Relaxed crystal structures

BaCdGe (P-6m2), relaxed in r2SCAN+rVV10:
{"group": "P-6m2", "cell": {"a": 4.625, "c": 4.893}, "sites": [["Ba", "1a", 0, 0, 0], ["Cd", "1d", "1/3", "2/3", 0.5], ["Ge", "1f", "2/3", "1/3", 0.5]]}

BaCdGa (P-6m2), relaxed in r2SCAN+rVV10:
{"group": "P-6m2", "cell": {"a": 4.909, "c": 4.324}, "sites": [["Ba", "1a", 0, 0, 0], ["Cd", "1d", "1/3", "2/3", 0.5], ["Ga", "1f", "2/3", "1/3", 0.5]]}

BaCdGa (P-6m2), relaxed in LDA:
{"group": "P-6m2", "cell": {"a": 4.849, "c": 4.081}, "sites": [["Ba", "1a", 0, 0, 0], ["Cd", "1d", "1/3", "2/3", 0.5], ["Ga", "1f", "2/3", "1/3", 0.5]]}

BaCdBi (P-6m2), relaxed in r2SCAN+rVV10:
{"group": "P-6m2", "cell": {"a": 5.045, "c": 4.848}, "sites": [["Ba", "1a", 0, 0, 0], ["Cd", "1d", "1/3", "2/3", 0.5], ["Bi", "1f", "2/3", "1/3", 0.5]]}

Ba2CdSi2 (Immm), relaxed in r2SCAN+rVV10:
{"group": "Immm", "cell": {"a": 10.485, "b": 6.084, "c": 4.523}, "sites": [["Ba", "4f", 0.2068, 0.5, 0], ["Cd", "2a", 0, 0, 0], ["Si", "4h", 0, 0.2991, 0.5]]}

BaCdSi (Imma), relaxed in r2SCAN+rVV10:
{"group": "Imma", "cell": {"a": 4.062, "b": 5.116, "c": 16.364}, "sites": [["Ba", "4e", 0, 0.25, 0.6419], ["Cd", "4e", 0, 0.25, 0.0419], ["Si", "4e", 0, 0.25, 0.2098]]}

Ba2CdGa (Fm-3m), relaxed in LDA:
{"group": "Fm-3m", "cell": {"a": 8.004}, "sites": [["Ba", "8c", 0.25, 0.25, 0.25], ["Cd", "4a", 0, 0, 0], ["Ga", "4b", 0.5, 0.5, 0.5]]}

Ba2CdIn (Fm-3m), relaxed in LDA:
{"group": "Fm-3m", "cell": {"a": 8.183}, "sites": [["Ba", "8c", 0.25, 0.25, 0.25], ["Cd", "4a", 0, 0, 0], ["In", "4b", 0.5, 0.5, 0.5]]}

Ba2CdZn (Fm-3m), relaxed in r2SCAN+rVV10:
{"group": "Fm-3m", "cell": {"a": 8.25}, "sites": [["Ba", "8c", 0.25, 0.25, 0.25], ["Cd", "4a", 0, 0, 0], ["Zn", "4b", 0.5, 0.5, 0.5]]}

LiBa2Cd (Fm-3m), relaxed in LDA:
{"group": "Fm-3m", "cell": {"a": 8.24}, "sites": [["Ba", "8c", 0.25, 0.25, 0.25], ["Cd", "4a", 0, 0, 0], ["Li", "4b", 0.5, 0.5, 0.5]]}
